Relaxed surfaces of FeCoO3 (Pnma)

Miller indices refer to the conventional cell with roughly a = 5.1 Å, b = 7.2 Å, c = 4.9 Å. A slab's termination, or an adsorbate's site, needn't be the most stable one. Unless it was free, the lattice is the bulk crystal's, which may come from another functional.

A (121) slab (20 Co, 20 Fe and 60 O atoms), relaxed in r2SCAN+U:
100
Lattice="7.0115 0 0 -0.3344 10.0872 0 0 0 26.35" pbc="T T F"
O 2.592 8.839 7.068
O 6.744 1.9 7.22
O -0.039 6.977 7.344
O 3.124 3.488 7.405
O 5.253 4.859 7.481
O 5.112 9.578 7.836
Fe 5.246 2.927 7.897
Fe 1.508 2.742 8.047
Co 3.636 0.066 8.051
Co 3.528 5.155 8.136
Fe 1.703 7.611 8.075
Co 0.094 0.316 8.151
O 1.904 0.866 8.169
Co -0.134 5.361 8.244
Fe 5.504 7.784 8.383
O 1.728 5.531 8.69
O 3.731 7.021 8.732
O 6.821 3.628 8.984
O 4.395 1.687 9.136
O 0.452 8.812 9.075
O 6.249 6.372 9.703
O 3.975 4.438 9.801
O 3.068 9.478 9.79
O 6.911 1.028 9.945
O 1.923 2.651 9.986
Fe 1.824 0.467 10.35
O 5.263 8.554 10.469
Fe 5.117 0.408 10.552
Co 3.67 2.797 10.645
Co 3.499 7.846 10.61
Co 0.175 2.813 10.661
Fe 2.175 5.265 10.692
Co 0.011 7.874 10.67
O 1.748 7.169 10.825
Fe 5.486 5.084 10.969
O 5.423 2.904 11.338
O 0.431 4.621 11.383
O 3.324 1.17 11.539
O 3.983 6.259 11.514
O 0.729 9.366 11.733
O 2.95 3.932 12.083
O 0.601 2.016 12.311
O 6.606 7.005 12.292
O 3.303 8.644 12.437
O 5.59 0.154 12.476
O 5.431 4.739 13.019
Fe 1.511 7.998 13.01
Fe 5.176 8.153 13.012
Co 0.334 0.362 13.175
Co 3.84 0.362 13.175
Co 0.167 5.406 13.175
Co 3.673 5.406 13.175
Fe 2.17 2.658 13.338
Fe 5.835 2.813 13.34
O 1.915 6.072 13.331
O 2.09 0.57 13.874
O 4.043 2.168 13.913
O -0.267 8.795 14.039
O 0.74 3.807 14.058
O 4.396 6.88 14.267
O 6.617 1.446 14.617
O 3.363 4.553 14.836
O 4.022 9.641 14.811
O -0.096 6.19 14.967
O 1.922 7.908 15.012
Fe 1.86 5.728 15.381
O 5.598 3.642 15.525
Co 0.324 2.938 15.68
Co 3.847 2.966 15.74
Fe 5.171 5.547 15.658
Co 0.16 7.998 15.689
Co 3.676 8.015 15.706
Fe 2.563 0.317 15.798
O 2.083 2.257 15.881
Fe 5.856 0.257 16
O 5.423 8.16 16.364
O 0.435 9.783 16.405
O 3.371 6.374 16.549
O 4.278 1.333 16.56
O 1.097 4.44 16.647
O 2.951 9.124 17.214
O 6.894 2 17.276
O 0.525 7.183 17.366
O 3.615 3.791 17.618
O 5.618 5.281 17.66
Fe 1.842 3.028 17.967
Co 0.469 5.451 18.106
Co 0.575 0.408 18.199
Co 3.818 5.657 18.214
O 5.442 9.946 18.181
Co 4.045 0.659 18.299
Fe 5.643 3.2 18.275
Fe 5.838 8.07 18.303
O 2.234 1.234 18.514
Fe 2.1 7.884 18.453
O 2.093 5.953 18.869
O 4.222 7.323 18.945
O 0.373 3.834 19.006
O 0.602 8.912 19.13
O 4.754 1.973 19.282

A (021) slab (16 Co, 16 Fe and 48 O atoms), relaxed in r2SCAN+U:
80
Lattice="5.0747 0 0 0 12.0969 0 0 0 25.229" pbc="T T F"
O 0.385 0.549 6.753
O 4.05 9.67 7.04
O 1.443 9.418 7.233
O 3.706 7.073 7.518
Fe 0.278 10.961 7.507
Co 0.059 8.266 7.575
Co 0.051 1.932 7.737
Fe 4.757 5.421 7.84
O 2.981 4.69 7.888
O 1.077 6.683 7.917
O 3.383 1.817 8.351
O 0.429 3.721 8.522
Fe 2.835 9.435 8.544
Co 2.624 6.31 8.871
Fe 2.347 3.369 9.034
O 4.065 11.343 9.04
Co 2.552 0.346 9.162
O 1.043 1.426 9.171
O 1.566 10.875 9.291
O 4.744 8.831 9.39
O 4.309 5.87 9.786
O 2.256 7.974 9.873
O 1.776 5.207 10.254
Fe 0.416 7.355 10.39
Co 0.026 10.456 10.355
Co 0.104 4.318 10.462
Fe 4.797 1.448 10.598
O 3.606 3.202 10.582
O 2.935 0.776 11.005
O 0.912 2.831 11.279
O 3.612 10.047 11.435
O 0.405 12.042 11.562
Co 2.604 8.49 11.743
O 1.059 9.572 11.683
O 4.128 7.376 11.838
Fe 2.925 5.554 11.86
Co 2.584 2.402 12.006
O 1.557 6.961 12.15
Fe 2.233 11.336 12.07
O 4.803 4.908 12.244
O 2.266 4.049 12.985
O 4.095 1.995 13.08
Co 0.047 6.555 13.223
Fe 4.77 9.717 13.159
O 1.59 1.581 13.392
Fe 0.388 3.402 13.37
Co 0.066 0.466 13.487
O 3.596 11.481 13.547
O 2.942 9.012 13.668
O 1.075 11.007 13.794
O 3.449 6.126 13.951
O 0.398 8.18 14.224
O 1.069 5.755 14.648
Fe 2.26 7.508 14.632
Fe 2.954 1.602 14.84
Co 2.642 4.638 14.768
Co 2.563 10.597 14.874
O 4.314 3.749 14.976
O 4.794 0.982 15.357
O 1.772 3.087 15.444
O 2.206 0.125 15.839
O 4.103 10.178 15.938
O 3.58 7.53 16.058
Co 0.015 8.611 16.068
Fe 4.885 5.588 16.195
O 1.528 9.711 16.19
Co 0.087 2.647 16.359
O 2.966 5.236 16.707
Fe 0.298 11.618 16.686
O 0.846 7.139 16.878
O 3.614 2.274 17.312
O 0.444 4.267 17.342
Fe 2.219 3.535 17.389
Co 2.589 7.025 17.493
Co 2.597 0.691 17.654
O 1.169 1.884 17.711
Fe 2.816 10.092 17.723
O 3.981 11.636 17.997
O 1.513 11.384 18.19
O 2.923 8.408 18.477

A (010) slab (8 Co, 8 Fe and 24 O atoms), relaxed in r2SCAN+U with the first 14 atoms held:
40
Lattice="4.8382 0 0 0 5.0747 0 0 0 27.3975" pbc="T T F"
O 3.928 1.559 11.962
O 3.329 4.096 11.962
Co 0 0 12.515
Co 2.419 2.537 12.515
O 1.509 0.978 13.068
O 0.91 3.516 13.068
O 4.143 0.336 14.33
Fe 0.136 2.182 14.33
O 3.114 2.873 14.33
Fe 2.283 4.72 14.33
O 1.509 0.978 15.591
O 0.91 3.516 15.591
Co 0 0 16.145
Co 2.419 2.537 16.145
O 4.151 0.646 6.8
O 3.055 3.153 7.065
Fe 4.711 2.332 7.374
Fe 2.598 4.952 7.385
O 1.507 1.274 8.098
O 0.914 3.764 8.14
Co 0.026 0.208 8.845
Co 2.381 2.766 8.824
O 4.026 1.91 9.289
O 3.169 4.426 9.33
O 1.741 2.239 10.674
Fe 2.467 0.38 10.813
Fe 4.756 2.931 10.789
O 0.681 4.755 10.772
O 3.905 1.537 16.747
O 3.351 4.081 16.752
O 1.689 2.206 17.897
O 0.748 4.737 17.907
Fe 2.597 0.381 18.042
Fe 4.676 2.916 17.986
O 3.861 1.637 19.3
O 3.462 4.111 19.315
Co 0.194 0.1 19.817
Co 2.349 2.641 19.828
O 1.621 0.996 20.315
O 1.05 3.51 20.421

A (110) slab (12 Co, 12 Fe and 36 O atoms), relaxed in r2SCAN+U:
60
Lattice="4.8382 0 0 0 8.8575 0 0 0 27.1678" pbc="T T F"
O 0.631 0.791 7.043
O 2.907 3.073 7.106
Fe 2.31 1.324 7.568
O 3.101 8.375 7.551
Co 2.365 4.167 8.327
Co 4.709 8.772 8.368
O 1.334 5.679 8.769
O 1.589 2.628 9.139
Fe 2.385 7.287 9.058
O 3.812 1.382 9.266
O 1.414 0.082 9.531
O 4.21 7.411 9.673
O 3.638 4.609 9.764
Fe 4.734 2.935 9.935
Co 0.188 5.806 10.349
Co 2.383 1.423 10.459
O 1.603 6.9 10.951
O 0.844 4.176 11.229
Fe 0.2 8.508 11.214
O 0.808 1.548 11.482
O 3.311 2.745 11.517
Fe 2.695 4.611 11.69
O 3.173 0.11 11.767
O 4.016 6.226 11.969
Co 2.522 7.286 12.527
Co 0.049 2.851 12.596
O 1.053 8.354 13.039
Fe 2.397 1.159 13.337
O 1.813 5.601 13.271
O 3.986 4.233 13.493
O 1.567 2.905 13.672
Fe 4.817 5.979 13.828
O 4.232 1.537 13.894
O 3.472 7.641 14.126
Co 2.468 4.287 14.569
Co 0.103 8.709 14.638
O 1.597 0.912 15.196
O 0.754 7.027 15.399
Fe 0.276 2.528 15.475
O 0.892 4.393 15.648
O 3.227 5.59 15.683
O 3.263 2.961 15.936
Fe 2.619 7.487 15.951
O 4.022 0.238 16.214
Co 4.802 5.715 16.707
Co 2.608 1.332 16.816
Fe 2.315 4.203 17.23
O 1.219 2.529 17.401
O 1.791 8.584 17.492
O 3.833 7.056 17.634
O 1.392 5.755 17.899
O 4.009 4.509 18.026
Fe 4.804 8.708 18.107
O 3.753 1.458 18.396
Co 4.784 2.971 18.837
Co 2.289 7.223 18.797
Fe 4.728 5.814 19.597
O 0.682 7.62 19.614
O 0.487 4.064 20.059
O 3.049 6.347 20.121
